Relaxed surfaces of Sr2V3O9 (Cc)

Miller indices refer to the conventional cell with roughly a = 7.6 Å, b = 16.3 Å, c = 7.0 Å, beta = 119.9°. A slab's termination, or an adsorbate's site, needn't be the most stable one. Unless it was free, the lattice is the bulk crystal's, which may come from another functional.

A (11-1) slab with O added as an adsorbate (37 O, 8 Sr and 12 V atoms, net moment 2 μB), relaxed in r2SCAN+U with the first 15 atoms held:
57
Lattice="7.2904 0 0 -2.1188 8.7079 0 0 0 27.1017" pbc="T T F"
O 0.406 0.187 6.283
O 3.145 0.788 6.913
Sr 3.308 8.24 7.254
V 1.521 0.792 7.364
O 2.337 5.834 7.462
O 4.424 3.853 7.793
O 0.977 2.512 8.003
Sr -0.086 5.906 8.27
V 3.623 5.164 8.415
O 4.75 6.476 8.601
O -0.615 8.446 8.686
O 6.111 1.28 9.198
O 2.142 8.005 9.412
V 0.021 2.432 9.498
Sr 3.664 1.9 9.682
O 3.032 4.614 9.975
O -0.52 3.964 10.076
O 1.039 1.767 10.645
Sr 5.061 7.993 10.614
O 0.153 6.445 10.691
V 1.514 7.536 10.9
O 3.115 0.199 11.67
O 5.159 5.428 11.709
O 2.819 6.788 11.812
O 3.817 2.994 11.947
V 3.06 4.811 11.881
V -0.544 5.002 11.874
O 5.758 0.994 12.086
O 1.489 4.344 12.118
V 5.139 2.312 12.891
O -1.583 8.215 12.964
Sr 1.567 1.864 13.073
O 6.435 3.457 13.123
O -0.041 5.934 13.528
O 3.497 5.089 13.837
Sr 3.272 7.933 14.004
V -0.716 7.409 14.181
O 4.504 1.744 14.336
O 0.536 8.422 14.778
O 0.128 1.281 15.074
O 1.81 3.427 15.309
O 5.411 6.943 15.314
V 3.013 4.603 15.399
Sr -0.666 4.414 15.689
O 2.386 6.082 16.247
O 4.237 3.885 16.259
O 5.402 0.045 16.481
Sr 3.202 1.39 16.506
V 6.995 0.981 16.634
O 6.656 2.427 17.302
V 2.855 7.308 17.448
O 1.049 0.214 17.5
O -0.503 5.908 17.642
O 1.579 7.866 18.25
O 4.212 6.969 18.421
V -1.203 7.215 18.357
O -0.735 7.294 19.862

A (11-1) slab with O2H added as an adsorbate (1 H, 38 O, 8 Sr and 12 V atoms, net moment 1 μB), relaxed in r2SCAN+U with the first 15 atoms held:
59
Lattice="7.2904 0 0 -2.1188 8.7079 0 0 0 27.1017" pbc="T T F"
O 0.406 0.187 6.283
O 3.145 0.788 6.913
Sr 3.308 8.24 7.254
V 1.521 0.792 7.364
O 2.337 5.834 7.462
O 4.424 3.853 7.793
O 0.977 2.512 8.003
Sr -0.086 5.906 8.27
V 3.623 5.164 8.415
O 4.75 6.476 8.601
O -0.615 8.446 8.686
O 6.111 1.28 9.198
O 2.142 8.005 9.412
V 0.021 2.432 9.498
Sr 3.664 1.9 9.682
O 3.03 4.622 9.977
O -0.519 3.967 10.072
O 1.036 1.769 10.648
Sr 5.061 7.992 10.616
O 0.156 6.444 10.691
V 1.516 7.538 10.902
O 3.107 0.203 11.664
O 5.159 5.428 11.708
O 2.818 6.794 11.824
O 3.815 2.996 11.94
V 3.061 4.817 11.882
V -0.543 5 11.865
O 5.752 0.987 12.076
O 1.492 4.342 12.123
V 5.134 2.305 12.879
O -1.582 8.219 12.964
Sr 1.555 1.865 13.078
O 6.434 3.449 13.111
O -0.037 5.925 13.521
O 3.504 5.092 13.842
Sr 3.291 7.942 14.031
V -0.71 7.403 14.172
O 4.498 1.738 14.323
O 0.542 8.412 14.774
O 0.091 1.291 15.081
O 1.811 3.444 15.31
O 5.421 6.934 15.301
V 3.03 4.605 15.405
Sr -0.669 4.378 15.64
O 4.25 3.858 16.25
O 2.457 6.082 16.285
O 5.386 0.069 16.542
Sr 3.201 1.399 16.476
V 7 0.997 16.661
O 6.683 2.453 17.326
O 1.095 0.264 17.472
V 2.885 7.311 17.503
O -0.564 5.925 17.629
O 1.56 7.769 18.334
O 4.289 7.081 18.422
V -1.043 7.271 18.401
O -0.693 7.353 20.185
O -1.595 8.444 20.485
H 4.952 7.976 20.895

A (11-1) slab with O2H added as an adsorbate (1 H, 38 O, 8 Sr and 12 V atoms, net moment 1 μB), relaxed in r2SCAN+U with the first 15 atoms held:
59
Lattice="7.2904 0 0 -2.1188 8.7079 0 0 0 27.1017" pbc="T T F"
O 0.406 0.187 6.283
O 3.145 0.788 6.913
Sr 3.308 8.24 7.254
V 1.521 0.792 7.364
O 2.337 5.834 7.462
O 4.424 3.853 7.793
O 0.977 2.512 8.003
Sr -0.086 5.906 8.27
V 3.623 5.164 8.415
O 4.75 6.476 8.601
O -0.615 8.446 8.686
O 6.111 1.28 9.198
O 2.142 8.005 9.412
V 0.021 2.432 9.498
Sr 3.664 1.9 9.682
O 3.032 4.619 9.975
O -0.521 3.966 10.073
Sr 5.057 7.992 10.618
O 1.033 1.768 10.65
O 0.156 6.443 10.685
V 1.515 7.537 10.9
O 3.104 0.199 11.667
O 5.164 5.431 11.707
O 2.816 6.791 11.818
O 3.819 2.995 11.937
V 3.058 4.813 11.883
V -0.54 5.002 11.86
O 5.748 0.986 12.091
O 1.489 4.335 12.114
V 5.134 2.311 12.885
O -1.597 8.202 12.978
Sr 1.566 1.861 13.081
O 6.431 3.46 13.117
O -0.016 5.941 13.512
O 3.5 5.091 13.832
Sr 3.268 7.915 14.041
V -0.7 7.405 14.177
O 4.488 1.768 14.334
O 0.525 8.449 14.773
O 0.055 1.281 15.046
O 1.788 3.426 15.298
O 5.467 6.897 15.332
V 2.981 4.621 15.395
Sr -0.702 4.401 15.608
O 2.344 6.087 16.204
O 4.208 3.924 16.281
O 5.395 0.044 16.486
Sr 3.238 1.422 16.491
V 6.931 0.993 16.609
O 6.602 2.447 17.278
O 1.031 0.217 17.474
V 2.748 7.293 17.518
O -0.447 6.046 17.655
V -1.234 7.292 18.308
O 4.347 6.985 18.363
O 1.559 8.05 18.364
H 1.072 7.412 19.958
O -0.78 7.493 20.008
O 0.414 6.976 20.546

A (11-1) slab with O2H added as an adsorbate (1 H, 38 O, 8 Sr and 12 V atoms, net moment 1 μB), relaxed in r2SCAN+U with the first 15 atoms held:
59
Lattice="7.2904 0 0 -2.1188 8.7079 0 0 0 27.1017" pbc="T T F"
O 0.406 0.187 6.283
O 3.145 0.788 6.913
Sr 3.308 8.24 7.254
V 1.521 0.792 7.364
O 2.337 5.834 7.462
O 4.424 3.853 7.793
O 0.977 2.512 8.003
Sr -0.086 5.906 8.27
V 3.623 5.164 8.415
O 4.75 6.476 8.601
O -0.615 8.446 8.686
O 6.111 1.28 9.198
O 2.142 8.005 9.412
V 0.021 2.432 9.498
Sr 3.664 1.9 9.682
O 3.034 4.619 9.976
O -0.522 3.967 10.072
Sr 5.056 7.992 10.618
O 1.032 1.768 10.651
O 0.155 6.443 10.684
V 1.514 7.537 10.9
O 3.102 0.199 11.665
O 5.163 5.43 11.71
O 2.815 6.791 11.818
O 3.818 2.994 11.94
V 3.059 4.814 11.886
V -0.539 5.001 11.857
O 5.746 0.984 12.089
O 1.49 4.334 12.113
V 5.136 2.309 12.885
O -1.597 8.204 12.976
Sr 1.565 1.862 13.081
O 6.434 3.458 13.115
O -0.012 5.939 13.507
O 3.494 5.094 13.838
Sr 3.274 7.91 14.043
V -0.697 7.403 14.171
O 4.498 1.769 14.338
O 0.528 8.448 14.764
O 0.065 1.281 15.058
O 1.782 3.424 15.299
O 5.472 6.892 15.325
V 2.973 4.621 15.401
Sr -0.712 4.399 15.6
O 2.328 6.076 16.216
O 4.202 3.924 16.288
O 5.406 0.038 16.483
Sr 3.24 1.409 16.485
V 6.928 0.993 16.618
O 6.591 2.446 17.286
O 1.03 0.218 17.495
V 2.719 7.297 17.529
O -0.532 6.054 17.681
O 1.502 8.065 18.286
O 4.333 7.039 18.422
V -1.248 7.324 18.362
O -0.709 7.265 20.082
O -1.466 8.44 20.456
H 5.031 8.04 20.845

A (11-1) slab (36 O, 8 Sr and 12 V atoms), relaxed in r2SCAN+U with the first 15 atoms held:
56
Lattice="7.2904 0 0 -2.1188 8.7079 0 0 0 27.1017" pbc="T T F"
O 0.406 0.187 6.283
O 3.145 0.788 6.913
Sr 3.308 8.24 7.254
V 1.521 0.792 7.364
O 2.337 5.834 7.462
O 4.424 3.853 7.793
O 0.977 2.512 8.003
Sr -0.086 5.906 8.27
V 3.623 5.164 8.415
O 4.75 6.476 8.601
O -0.615 8.446 8.686
O 6.111 1.28 9.198
O 2.142 8.005 9.412
V 0.021 2.432 9.498
Sr 3.664 1.9 9.682
O 3.027 4.621 9.972
O -0.523 3.971 10.061
Sr 5.061 7.992 10.638
O 1.02 1.772 10.664
O 0.165 6.433 10.675
V 1.512 7.535 10.897
O 3.069 0.183 11.674
O 5.174 5.456 11.664
V -0.545 4.985 11.826
O 2.807 6.793 11.817
O 3.824 2.989 11.912
V 3.07 4.815 11.886
O 5.72 0.95 12.089
O 1.497 4.354 12.134
V 5.127 2.294 12.869
O 6.433 3.448 13.048
Sr 1.589 1.879 13.114
O -1.64 8.167 13.079
O -0.057 5.941 13.52
O 3.596 5.099 13.783
Sr 3.143 7.901 14.063
V -0.683 7.387 14.214
O 4.447 1.782 14.313
O 0.546 8.428 14.726
O -0.013 1.496 15.019
O 1.879 3.431 15.275
V 3.061 4.649 15.363
O 5.537 6.902 15.535
Sr -0.585 4.185 15.58
O 2.422 6.141 16.059
O 4.283 3.98 16.277
O 5.45 0.048 16.436
V 6.934 1.057 16.588
Sr 3.293 1.441 16.586
O 1.048 0.245 17.308
O 6.582 2.444 17.379
V -1.35 7.043 17.411
O -0.274 5.824 17.512
V 2.77 7.295 17.52
O 1.553 8.103 18.244
O 4.363 6.872 18.273
